Relaxed structures from a DFT study of the reaction Ga (adatom) + Si (top layer) → Ga (top layer) + Si (adatom) (incorporation of an adatom) on clean Si(001)-2×1, strained by −1.5% in its plane

They can include metastable forms and reference structures, such as a clean host or a free molecule. Learned potentials proposed many of the starting structures, and made any amorphous part.

A slab (GaH32Si112, net moment 1 μB), relaxed in r2SCAN+rVV10 with the first 64 atoms held:
145
Lattice="15.1441 0 0 0 15.1441 0 0 0 25" pbc="T T F"
H 1.893 0.771 6
H 5.679 0.771 6
H 9.465 0.771 6
H 13.251 0.771 6
H 1.893 3.015 6
H 5.679 3.015 6
H 9.465 3.015 6
H 13.251 3.015 6
H 1.893 4.557 6
H 5.679 4.557 6
H 9.465 4.557 6
H 13.251 4.557 6
H 1.893 6.801 6
H 5.679 6.801 6
H 9.465 6.801 6
H 13.251 6.801 6
H 1.893 8.343 6
H 5.679 8.343 6
H 9.465 8.343 6
H 13.251 8.343 6
H 1.893 10.587 6
H 5.679 10.587 6
H 9.465 10.587 6
H 13.251 10.587 6
H 1.893 12.129 6
H 5.679 12.129 6
H 9.465 12.129 6
H 13.251 12.129 6
H 1.893 14.373 6
H 5.679 14.373 6
H 9.465 14.373 6
H 13.251 14.373 6
Si 1.893 1.893 6.98
Si 5.679 1.893 6.98
Si 9.465 1.893 6.98
Si 13.251 1.893 6.98
Si 1.893 5.679 6.98
Si 5.679 5.679 6.98
Si 9.465 5.679 6.98
Si 13.251 5.679 6.98
Si 1.893 9.465 6.98
Si 5.679 9.465 6.98
Si 9.465 9.465 6.98
Si 13.251 9.465 6.98
Si 1.893 13.251 6.98
Si 5.679 13.251 6.98
Si 9.465 13.251 6.98
Si 13.251 13.251 6.98
Si 0 1.893 8.354
Si 3.786 1.893 8.354
Si 7.572 1.893 8.354
Si 11.358 1.893 8.354
Si 0 5.679 8.354
Si 3.786 5.679 8.354
Si 7.572 5.679 8.354
Si 11.358 5.679 8.354
Si 0 9.465 8.354
Si 3.786 9.465 8.354
Si 7.572 9.465 8.354
Si 11.358 9.465 8.354
Si 0 13.251 8.354
Si 3.786 13.251 8.354
Si 7.572 13.251 8.354
Si 11.358 13.251 8.354
Si 3.843 0.004 9.718
Si 7.555 0.005 9.724
Si 11.416 0.001 9.726
Si 15.128 0.003 9.719
Si 3.803 3.788 9.723
Si 7.515 3.782 9.731
Si 11.374 3.78 9.73
Si 15.08 3.785 9.725
Si 3.855 7.575 9.729
Si 7.557 7.574 9.729
Si 11.413 7.576 9.734
Si 15.129 7.571 9.724
Si 3.799 11.355 9.722
Si 7.511 11.355 9.725
Si 11.375 11.355 9.727
Si 15.081 11.356 9.722
Si 1.918 0.001 10.999
Si 1.866 3.79 11
Si 9.441 3.764 11.022
Si 1.924 7.573 11.001
Si 9.484 7.581 11.023
Si 9.437 11.331 11.004
Si 1.864 11.357 11.001
Si 9.488 15.138 11.009
Si 5.699 0.017 11.176
Si 13.283 0.005 11.182
Si 5.649 3.802 11.189
Si 13.223 3.781 11.196
Si 5.715 7.585 11.202
Si 13.283 7.568 11.19
Si 13.227 11.349 11.189
Si 5.646 11.351 11.182
Si 1.893 1.895 12.34
Si 1.897 5.68 12.349
Si 9.471 5.67 12.342
Si 1.9 9.465 12.347
Si 9.463 13.233 12.318
Si 1.889 13.252 12.344
Si 9.476 1.864 12.393
Si 9.482 9.47 12.398
Si 5.666 1.91 12.6
Si 13.26 1.887 12.617
Si 5.686 5.691 12.618
Si 13.257 5.674 12.609
Si 5.698 9.479 12.632
Si 13.257 9.454 12.613
Si 5.644 13.259 12.564
Si 13.27 13.257 12.583
Si 7.626 13.167 13.804
Si 11.263 13.249 13.8
Si 3.684 1.789 13.885
Si 11.293 1.774 13.939
Si 0.105 2.004 13.888
Si 7.634 2.06 13.903
Si 0.1 5.565 13.891
Si 7.686 5.61 13.882
Si 3.695 5.8 13.894
Si 11.266 5.77 13.879
Si 11.275 9.348 13.896
Si 3.696 9.359 13.89
Si 0.102 9.575 13.886
Si 0.094 13.136 13.888
Si 3.685 13.37 13.882
Si 7.678 9.613 13.951
Si 8.465 0.024 14.553
Si 2.796 3.796 14.628
Si 10.379 3.775 14.647
Si 0.991 7.572 14.63
Si 8.6 7.608 14.644
Si 2.799 11.363 14.626
Si 0.993 15.139 14.624
Si 10.76 11.328 15.01
Si 8.265 11.47 15.313
Si 10.689 15.03 15.264
Si 3.208 0.005 15.384
Si 0.582 3.785 15.39
Si 8.159 3.829 15.39
Si 3.206 7.579 15.39
Si 10.812 7.553 15.375
Si 0.584 11.356 15.386
Ga 9.989 12.73 16.895

A slab (GaH32Si112, net moment 1 μB), relaxed in r2SCAN+rVV10 with the first 64 atoms held:
145
Lattice="15.1441 0 0 0 15.1441 0 0 0 25" pbc="T T F"
H 1.893 0.771 6
H 5.679 0.771 6
H 9.465 0.771 6
H 13.251 0.771 6
H 1.893 3.015 6
H 5.679 3.015 6
H 9.465 3.015 6
H 13.251 3.015 6
H 1.893 4.557 6
H 5.679 4.557 6
H 9.465 4.557 6
H 13.251 4.557 6
H 1.893 6.801 6
H 5.679 6.801 6
H 9.465 6.801 6
H 13.251 6.801 6
H 1.893 8.343 6
H 5.679 8.343 6
H 9.465 8.343 6
H 13.251 8.343 6
H 1.893 10.587 6
H 5.679 10.587 6
H 9.465 10.587 6
H 13.251 10.587 6
H 1.893 12.129 6
H 5.679 12.129 6
H 9.465 12.129 6
H 13.251 12.129 6
H 1.893 14.373 6
H 5.679 14.373 6
H 9.465 14.373 6
H 13.251 14.373 6
Si 1.893 1.893 6.98
Si 5.679 1.893 6.98
Si 9.465 1.893 6.98
Si 13.251 1.893 6.98
Si 1.893 5.679 6.98
Si 5.679 5.679 6.98
Si 9.465 5.679 6.98
Si 13.251 5.679 6.98
Si 1.893 9.465 6.98
Si 5.679 9.465 6.98
Si 9.465 9.465 6.98
Si 13.251 9.465 6.98
Si 1.893 13.251 6.98
Si 5.679 13.251 6.98
Si 9.465 13.251 6.98
Si 13.251 13.251 6.98
Si 0 1.893 8.354
Si 3.786 1.893 8.354
Si 7.572 1.893 8.354
Si 11.358 1.893 8.354
Si 0 5.679 8.354
Si 3.786 5.679 8.354
Si 7.572 5.679 8.354
Si 11.358 5.679 8.354
Si 0 9.465 8.354
Si 3.786 9.465 8.354
Si 7.572 9.465 8.354
Si 11.358 9.465 8.354
Si 0 13.251 8.354
Si 3.786 13.251 8.354
Si 7.572 13.251 8.354
Si 11.358 13.251 8.354
Si 3.846 0.002 9.722
Si 7.556 0.002 9.724
Si 11.415 0 9.73
Si 15.123 0 9.725
Si 3.804 3.786 9.727
Si 7.509 3.786 9.725
Si 11.374 3.786 9.726
Si 15.08 3.786 9.725
Si 3.846 7.57 9.722
Si 7.556 7.57 9.724
Si 11.415 7.572 9.73
Si 15.123 7.572 9.725
Si 3.805 11.358 9.725
Si 7.52 11.358 9.727
Si 11.383 11.358 9.724
Si 15.08 11.358 9.727
Si 1.919 0 10.999
Si 1.865 3.786 11.002
Si 9.436 3.785 11.003
Si 1.919 7.571 10.999
Si 9.485 7.576 11.013
Si 1.867 11.358 11.001
Si 9.451 11.357 11.004
Si 9.485 15.14 11.013
Si 5.706 0.008 11.183
Si 5.652 3.786 11.195
Si 13.222 3.786 11.193
Si 5.706 7.564 11.183
Si 13.278 7.574 11.195
Si 5.657 11.358 11.187
Si 13.226 11.358 11.2
Si 13.278 15.142 11.195
Si 1.894 1.891 12.346
Si 1.894 5.68 12.346
Si 9.465 5.677 12.35
Si 1.894 9.463 12.345
Si 9.503 9.471 12.35
Si 9.503 13.244 12.349
Si 1.894 13.252 12.345
Si 9.465 1.895 12.351
Si 5.684 1.893 12.614
Si 13.252 1.893 12.612
Si 5.684 5.679 12.615
Si 13.252 5.678 12.612
Si 5.671 9.457 12.594
Si 13.248 9.462 12.618
Si 5.671 13.259 12.595
Si 13.248 13.254 12.619
Si 7.671 9.513 13.844
Si 7.672 13.203 13.843
Si 3.692 1.782 13.888
Si 11.264 1.789 13.892
Si 0.098 2.002 13.89
Si 7.67 2.016 13.899
Si 0.098 5.567 13.891
Si 7.671 5.556 13.898
Si 3.692 5.794 13.888
Si 11.264 5.784 13.891
Si 3.693 9.35 13.885
Si 11.258 9.386 13.891
Si 0.098 9.575 13.887
Si 0.098 13.138 13.888
Si 11.257 13.33 13.89
Si 3.693 13.37 13.886
Si 8.595 0.029 14.628
Si 2.799 3.788 14.627
Si 10.367 3.787 14.632
Si 8.597 7.543 14.627
Si 0.991 7.572 14.631
Si 2.806 11.36 14.62
Si 0.992 15.142 14.631
Si 10.677 11.358 14.989
Si 8.293 11.359 15.17
Si 3.21 0.003 15.39
Si 0.586 3.785 15.386
Si 8.153 3.786 15.402
Si 3.21 7.573 15.389
Si 10.803 7.579 15.367
Si 0.595 11.357 15.381
Si 10.802 15.138 15.366
Ga 7.498 11.309 17.601

A slab (GaH32Si112, net moment 1 μB), relaxed in r2SCAN+rVV10 with the first 64 atoms held:
145
Lattice="15.1441 0 0 0 15.1441 0 0 0 25" pbc="T T F"
H 1.893 0.771 6
H 5.679 0.771 6
H 9.465 0.771 6
H 13.251 0.771 6
H 1.893 3.015 6
H 5.679 3.015 6
H 9.465 3.015 6
H 13.251 3.015 6
H 1.893 4.557 6
H 5.679 4.557 6
H 9.465 4.557 6
H 13.251 4.557 6
H 1.893 6.801 6
H 5.679 6.801 6
H 9.465 6.801 6
H 13.251 6.801 6
H 1.893 8.343 6
H 5.679 8.343 6
H 9.465 8.343 6
H 13.251 8.343 6
H 1.893 10.587 6
H 5.679 10.587 6
H 9.465 10.587 6
H 13.251 10.587 6
H 1.893 12.129 6
H 5.679 12.129 6
H 9.465 12.129 6
H 13.251 12.129 6
H 1.893 14.373 6
H 5.679 14.373 6
H 9.465 14.373 6
H 13.251 14.373 6
Si 1.893 1.893 6.98
Si 5.679 1.893 6.98
Si 9.465 1.893 6.98
Si 13.251 1.893 6.98
Si 1.893 5.679 6.98
Si 5.679 5.679 6.98
Si 9.465 5.679 6.98
Si 13.251 5.679 6.98
Si 1.893 9.465 6.98
Si 5.679 9.465 6.98
Si 9.465 9.465 6.98
Si 13.251 9.465 6.98
Si 1.893 13.251 6.98
Si 5.679 13.251 6.98
Si 9.465 13.251 6.98
Si 13.251 13.251 6.98
Si 0 1.893 8.354
Si 3.786 1.893 8.354
Si 7.572 1.893 8.354
Si 11.358 1.893 8.354
Si 0 5.679 8.354
Si 3.786 5.679 8.354
Si 7.572 5.679 8.354
Si 11.358 5.679 8.354
Si 0 9.465 8.354
Si 3.786 9.465 8.354
Si 7.572 9.465 8.354
Si 11.358 9.465 8.354
Si 0 13.251 8.354
Si 3.786 13.251 8.354
Si 7.572 13.251 8.354
Si 11.358 13.251 8.354
Si 15.134 -0.001 9.713
Si 3.785 3.795 9.705
Si 7.523 3.788 9.726
Si 11.374 3.79 9.726
Si 15.087 3.788 9.717
Si 3.853 7.57 9.725
Si 7.568 7.566 9.747
Si 15.13 7.572 9.717
Si 3.818 11.365 9.733
Si 7.526 11.36 9.74
Si 11.363 11.363 9.739
Si 15.087 11.359 9.72
Si 3.824 15.135 9.699
Si 7.557 15.14 9.724
Si 11.416 15.139 9.729
Si 11.398 7.565 9.75
Si 1.918 0.002 11
Si 1.864 3.787 11.001
Si 9.449 3.782 11.025
Si 1.921 7.575 10.995
Si 1.872 11.362 10.997
Si 9.49 15.11 11.022
Si 5.631 3.825 11.14
Si 9.484 7.531 11.088
Si 9.438 11.356 11.059
Si 5.672 15.126 11.133
Si 13.296 -0.001 11.168
Si 13.233 3.794 11.174
Si 5.708 7.571 11.198
Si 13.288 7.573 11.178
Si 5.669 11.384 11.211
Si 13.23 11.362 11.179
Si 1.912 1.894 12.346
Si 9.53 1.872 12.334
Si 1.887 5.684 12.34
Si 1.892 9.468 12.339
Si 1.897 13.254 12.344
Si 9.458 9.461 12.41
Si 9.444 13.242 12.436
Si 5.599 1.901 12.462
Si 9.421 5.606 12.47
Si 13.302 1.895 12.566
Si 5.667 5.671 12.618
Si 13.268 5.682 12.594
Si 5.659 9.477 12.599
Si 13.266 9.467 12.589
Si 5.683 13.297 12.634
Si 13.277 13.259 12.587
Si 7.593 1.882 13.637
Si 11.337 1.762 13.839
Si 3.719 1.79 13.883
Si 0.116 2.002 13.877
Si 0.1 5.565 13.885
Si 3.678 5.805 13.879
Si 11.329 5.851 13.938
Si 11.314 9.308 13.901
Si 3.681 9.359 13.882
Si 7.613 9.498 13.897
Si 0.098 9.576 13.879
Si 0.104 13.142 13.885
Si 3.687 13.386 13.892
Si 11.32 13.421 13.888
Si 7.585 5.589 13.993
Si 7.645 13.446 13.975
Si 1.005 0 14.623
Si 2.811 3.79 14.614
Si 10.552 3.793 14.575
Si 0.987 7.572 14.625
Si 2.801 11.372 14.619
Si 10.577 11.373 14.606
Ga 8.605 7.557 14.887
Si 8.289 11.435 14.959
Si 8.502 0.189 15.122
Si 8.266 3.64 15.118
Si 3.223 0.021 15.391
Si 10.885 0.046 15.405
Si 0.595 3.78 15.378
Si 3.202 7.58 15.387
Si 0.586 11.357 15.376
Si 10.966 7.589 15.491
Si 7.047 1.812 15.978

A slab (GaH32Si112, net moment 1 μB), relaxed in r2SCAN+rVV10 with the first 64 atoms held:
145
Lattice="15.1441 0 0 0 15.1441 0 0 0 25" pbc="T T F"
H 1.893 0.771 6
H 5.679 0.771 6
H 9.465 0.771 6
H 13.251 0.771 6
H 1.893 3.015 6
H 5.679 3.015 6
H 9.465 3.015 6
H 13.251 3.015 6
H 1.893 4.557 6
H 5.679 4.557 6
H 9.465 4.557 6
H 13.251 4.557 6
H 1.893 6.801 6
H 5.679 6.801 6
H 9.465 6.801 6
H 13.251 6.801 6
H 1.893 8.343 6
H 5.679 8.343 6
H 9.465 8.343 6
H 13.251 8.343 6
H 1.893 10.587 6
H 5.679 10.587 6
H 9.465 10.587 6
H 13.251 10.587 6
H 1.893 12.129 6
H 5.679 12.129 6
H 9.465 12.129 6
H 13.251 12.129 6
H 1.893 14.373 6
H 5.679 14.373 6
H 9.465 14.373 6
H 13.251 14.373 6
Si 1.893 1.893 6.98
Si 5.679 1.893 6.98
Si 9.465 1.893 6.98
Si 13.251 1.893 6.98
Si 1.893 5.679 6.98
Si 5.679 5.679 6.98
Si 9.465 5.679 6.98
Si 13.251 5.679 6.98
Si 1.893 9.465 6.98
Si 5.679 9.465 6.98
Si 9.465 9.465 6.98
Si 13.251 9.465 6.98
Si 1.893 13.251 6.98
Si 5.679 13.251 6.98
Si 9.465 13.251 6.98
Si 13.251 13.251 6.98
Si 0 1.893 8.354
Si 3.786 1.893 8.354
Si 7.572 1.893 8.354
Si 11.358 1.893 8.354
Si 0 5.679 8.354
Si 3.786 5.679 8.354
Si 7.572 5.679 8.354
Si 11.358 5.679 8.354
Si 0 9.465 8.354
Si 3.786 9.465 8.354
Si 7.572 9.465 8.354
Si 11.358 9.465 8.354
Si 0 13.251 8.354
Si 3.786 13.251 8.354
Si 7.572 13.251 8.354
Si 11.358 13.251 8.354
Si 3.818 0.001 9.707
Si 7.53 0.002 9.724
Si 11.38 -0.001 9.742
Si 15.128 0.009 9.707
Si 3.814 3.785 9.727
Si 11.382 3.785 9.733
Si 15.08 3.781 9.729
Si 3.832 7.573 9.71
Si 7.564 7.577 9.736
Si 11.402 7.574 9.746
Si 15.112 7.575 9.727
Si 15.115 11.348 9.699
Si 3.813 11.36 9.723
Si 7.534 11.355 9.733
Si 11.382 11.359 9.718
Si 7.551 3.782 9.753
Si 9.437 0.009 11.043
Si 1.871 3.785 10.997
Si 1.911 7.571 10.995
Si 9.463 11.35 11.027
Si 1.878 11.357 11.001
Si 1.905 15.142 11.002
Si 13.282 0.022 11.147
Si 9.483 3.78 11.07
Si 9.481 7.588 11.065
Si 13.264 11.318 11.127
Si 5.661 0.006 11.158
Si 5.668 3.782 11.192
Si 13.223 3.771 11.206
Si 5.686 7.576 11.159
Si 13.27 7.577 11.206
Si 5.663 11.365 11.182
Si 1.884 1.893 12.342
Si 1.892 5.68 12.34
Si 1.901 9.462 12.341
Si 1.87 13.249 12.346
Si 9.482 1.889 12.442
Si 9.508 5.68 12.421
Si 9.549 9.497 12.426
Si 9.384 13.238 12.375
Si 13.33 13.234 12.458
Si 5.65 1.879 12.596
Si 13.243 1.862 12.631
Si 5.652 5.694 12.578
Si 13.258 5.673 12.609
Si 5.655 9.464 12.574
Si 13.255 9.483 12.619
Si 5.625 13.27 12.579
Si 11.346 13.246 13.647
Si 7.608 1.719 13.902
Si 3.673 1.766 13.888
Si 0.094 2.002 13.884
Si 0.101 5.567 13.881
Si 3.684 5.799 13.881
Si 7.607 5.768 13.881
Si 11.318 5.826 13.94
Si 3.692 9.348 13.884
Si 7.629 9.467 13.853
Si 0.105 9.578 13.876
Si 0.064 13.134 13.883
Si 3.662 13.372 13.882
Si 7.558 13.469 13.904
Si 11.285 1.731 13.973
Si 11.326 9.427 13.995
Si 8.435 11.474 14.545
Si 2.803 3.785 14.617
Si 8.395 3.752 14.581
Si 0.989 7.573 14.626
Si 2.791 11.356 14.613
Si 0.962 15.133 14.624
Si 10.678 3.787 14.91
Ga 8.812 7.618 14.882
Si 10.718 11.457 15.118
Si 10.446 14.964 15.135
Si 8.065 0.008 15.449
Si 0.59 3.786 15.377
Si 3.207 7.572 15.388
Si 0.574 11.357 15.376
Si 3.178 15.137 15.395
Si 11.129 7.603 15.52
Si 11.898 13.327 15.982

A slab (GaH32Si112, net moment 1 μB), relaxed in r2SCAN+rVV10 with the first 64 atoms held:
145
Lattice="15.1441 0 0 0 15.1441 0 0 0 25" pbc="T T F"
H 1.893 0.771 6
H 5.679 0.771 6
H 9.465 0.771 6
H 13.251 0.771 6
H 1.893 3.015 6
H 5.679 3.015 6
H 9.465 3.015 6
H 13.251 3.015 6
H 1.893 4.557 6
H 5.679 4.557 6
H 9.465 4.557 6
H 13.251 4.557 6
H 1.893 6.801 6
H 5.679 6.801 6
H 9.465 6.801 6
H 13.251 6.801 6
H 1.893 8.343 6
H 5.679 8.343 6
H 9.465 8.343 6
H 13.251 8.343 6
H 1.893 10.587 6
H 5.679 10.587 6
H 9.465 10.587 6
H 13.251 10.587 6
H 1.893 12.129 6
H 5.679 12.129 6
H 9.465 12.129 6
H 13.251 12.129 6
H 1.893 14.373 6
H 5.679 14.373 6
H 9.465 14.373 6
H 13.251 14.373 6
Si 1.893 1.893 6.98
Si 5.679 1.893 6.98
Si 9.465 1.893 6.98
Si 13.251 1.893 6.98
Si 1.893 5.679 6.98
Si 5.679 5.679 6.98
Si 9.465 5.679 6.98
Si 13.251 5.679 6.98
Si 1.893 9.465 6.98
Si 5.679 9.465 6.98
Si 9.465 9.465 6.98
Si 13.251 9.465 6.98
Si 1.893 13.251 6.98
Si 5.679 13.251 6.98
Si 9.465 13.251 6.98
Si 13.251 13.251 6.98
Si 0 1.893 8.354
Si 3.786 1.893 8.354
Si 7.572 1.893 8.354
Si 11.358 1.893 8.354
Si 0 5.679 8.354
Si 3.786 5.679 8.354
Si 7.572 5.679 8.354
Si 11.358 5.679 8.354
Si 0 9.465 8.354
Si 3.786 9.465 8.354
Si 7.572 9.465 8.354
Si 11.358 9.465 8.354
Si 0 13.251 8.354
Si 3.786 13.251 8.354
Si 7.572 13.251 8.354
Si 11.358 13.251 8.354
Si 3.792 0.004 9.72
Si 7.503 -0.001 9.728
Si 15.093 0.011 9.706
Si 3.838 3.783 9.716
Si 7.573 3.784 9.744
Si 11.402 3.786 9.744
Si 15.109 3.779 9.734
Si 3.811 7.571 9.721
Si 7.543 7.579 9.744
Si 11.383 7.574 9.734
Si 15.084 7.573 9.725
Si 0.003 11.35 9.699
Si 3.837 11.363 9.711
Si 7.557 11.355 9.726
Si 11.402 11.358 9.726
Si 11.358 15.138 9.733
Si 1.858 0.003 11.003
Si 9.417 0 11.03
Si 1.912 3.779 10.997
Si 1.874 7.568 10.996
Si 1.92 11.361 10.999
Si 9.48 11.353 11.035
Si 13.241 0.033 11.148
Si 9.496 3.777 11.077
Si 9.471 7.579 11.057
Si 13.302 11.329 11.127
Si 5.633 0.022 11.181
Si 5.695 3.778 11.168
Si 13.262 3.757 11.214
Si 5.663 7.572 11.183
Si 13.232 7.564 11.2
Si 5.69 11.381 11.16
Si 1.892 5.674 12.336
Si 1.903 9.463 12.336
Si 1.868 13.252 12.344
Si 1.884 1.893 12.354
Si 9.49 1.862 12.415
Si 9.495 5.696 12.425
Si 9.533 9.48 12.418
Si 9.382 13.239 12.389
Si 13.33 13.244 12.458
Si 5.673 1.908 12.611
Si 5.653 5.664 12.578
Si 13.259 5.659 12.61
Si 5.634 9.493 12.559
Si 13.288 9.482 12.596
Si 5.627 13.27 12.581
Si 13.214 1.861 12.658
Si 11.349 13.255 13.652
Si 7.602 9.542 13.828
Si 0.083 1.768 13.896
Si 7.651 1.776 13.9
Si 3.686 2.016 13.893
Si 3.683 5.566 13.876
Si 11.31 5.605 13.932
Si 7.599 5.671 13.895
Si 0.103 5.78 13.876
Si 0.116 9.345 13.876
Si 11.358 9.539 13.949
Si 3.684 9.6 13.887
Si 3.66 13.157 13.875
Si 0.061 13.358 13.885
Si 7.547 13.505 13.924
Si 11.234 1.826 13.995
Si 2.775 0.018 14.624
Si 8.602 3.736 14.624
Si 0.984 3.772 14.629
Si 2.808 7.58 14.613
Si 0.975 11.362 14.616
Si 8.45 11.527 14.557
Ga 8.558 7.616 14.84
Si 10.927 7.575 15.147
Si 10.446 15.006 15.112
Si 10.724 11.498 15.162
Si 10.801 3.748 15.333
Si 8.066 0.05 15.447
Si 3.2 3.795 15.388
Si 0.594 7.564 15.374
Si 3.192 11.381 15.385
Si 0.557 15.131 15.388
Si 11.914 13.392 15.974

A slab (GaH32Si112, net moment 1 μB), relaxed in r2SCAN+rVV10 with the first 64 atoms held:
145
Lattice="15.1441 0 0 0 15.1441 0 0 0 25" pbc="T T F"
H 1.893 0.771 6
H 5.679 0.771 6
H 9.465 0.771 6
H 13.251 0.771 6
H 1.893 3.015 6
H 5.679 3.015 6
H 9.465 3.015 6
H 13.251 3.015 6
H 1.893 4.557 6
H 5.679 4.557 6
H 9.465 4.557 6
H 13.251 4.557 6
H 1.893 6.801 6
H 5.679 6.801 6
H 9.465 6.801 6
H 13.251 6.801 6
H 1.893 8.343 6
H 5.679 8.343 6
H 9.465 8.343 6
H 13.251 8.343 6
H 1.893 10.587 6
H 5.679 10.587 6
H 9.465 10.587 6
H 13.251 10.587 6
H 1.893 12.129 6
H 5.679 12.129 6
H 9.465 12.129 6
H 13.251 12.129 6
H 1.893 14.373 6
H 5.679 14.373 6
H 9.465 14.373 6
H 13.251 14.373 6
Si 1.893 1.893 6.98
Si 5.679 1.893 6.98
Si 9.465 1.893 6.98
Si 13.251 1.893 6.98
Si 1.893 5.679 6.98
Si 5.679 5.679 6.98
Si 9.465 5.679 6.98
Si 13.251 5.679 6.98
Si 1.893 9.465 6.98
Si 5.679 9.465 6.98
Si 9.465 9.465 6.98
Si 13.251 9.465 6.98
Si 1.893 13.251 6.98
Si 5.679 13.251 6.98
Si 9.465 13.251 6.98
Si 13.251 13.251 6.98
Si 0 1.893 8.354
Si 3.786 1.893 8.354
Si 7.572 1.893 8.354
Si 11.358 1.893 8.354
Si 0 5.679 8.354
Si 3.786 5.679 8.354
Si 7.572 5.679 8.354
Si 11.358 5.679 8.354
Si 0 9.465 8.354
Si 3.786 9.465 8.354
Si 7.572 9.465 8.354
Si 11.358 9.465 8.354
Si 0 13.251 8.354
Si 3.786 13.251 8.354
Si 7.572 13.251 8.354
Si 11.358 13.251 8.354
Si 3.844 0.002 9.721
Si 3.807 3.783 9.722
Si 7.53 3.794 9.745
Si 11.373 3.79 9.734
Si 15.081 3.787 9.727
Si 3.847 7.568 9.723
Si 7.554 7.567 9.73
Si 11.4 7.571 9.73
Si 15.141 7.562 9.707
Si 3.791 11.364 9.714
Si 7.514 11.361 9.726
Si 11.37 11.359 9.723
Si 15.095 11.369 9.706
Si 7.567 15.139 9.736
Si 11.415 15.141 9.733
Si 15.116 15.141 9.734
Si 1.917 -0.001 11
Si 1.869 3.783 10.998
Si 1.92 7.571 11.001
Si 9.477 7.561 11.036
Si 1.862 11.359 11.002
Si 9.439 11.363 11.018
Si 9.5 15.124 11.038
Si 9.458 3.818 11.053
Si 13.293 7.538 11.143
Si 13.243 11.391 11.148
Si 5.703 0.012 11.182
Si 5.651 3.783 11.19
Si 13.221 3.782 11.197
Si 5.701 7.556 11.19
Si 5.634 11.374 11.164
Si 13.267 15.133 11.213
Si 1.895 1.892 12.345
Si 1.897 5.675 12.341
Si 1.858 9.465 12.345
Si 1.889 13.251 12.347
Si 9.478 1.894 12.357
Si 9.465 5.706 12.45
Si 9.367 9.471 12.352
Si 9.52 13.224 12.403
Si 13.312 9.462 12.468
Si 5.685 1.893 12.617
Si 13.251 1.892 12.62
Si 5.68 5.659 12.621
Si 13.263 5.679 12.614
Si 5.598 9.482 12.552
Si 13.236 13.237 12.643
Si 5.65 13.263 12.59
Si 11.313 9.452 13.64
Si 7.538 9.544 13.838
Si 3.691 1.787 13.888
Si 11.265 1.797 13.903
Si 0.1 2.001 13.889
Si 7.682 1.991 13.893
Si 7.634 5.52 13.942
Si 0.105 5.558 13.882
Si 3.686 5.797 13.886
Si 3.652 9.361 13.87
Si 0.05 9.573 13.884
Si 0.094 13.131 13.89
Si 7.641 13.244 13.855
Si 3.681 13.373 13.895
Si 11.33 5.819 13.983
Si 11.268 13.257 13.981
Si 8.612 0.028 14.647
Si 2.794 3.793 14.628
Si 0.966 7.576 14.615
Si 2.774 11.368 14.616
Si 0.986 15.137 14.631
Si 10.367 3.805 14.677
Ga 8.364 7.573 14.796
Si 8.294 11.362 15.032
Si 10.665 11.249 15.121
Si 10.728 7.745 15.24
Si 3.202 0.01 15.39
Si 8.151 3.742 15.402
Si 0.58 3.782 15.389
Si 3.183 7.584 15.377
Si 0.557 11.346 15.382
Si 10.814 15.135 15.391
Si 12.085 9.557 15.943
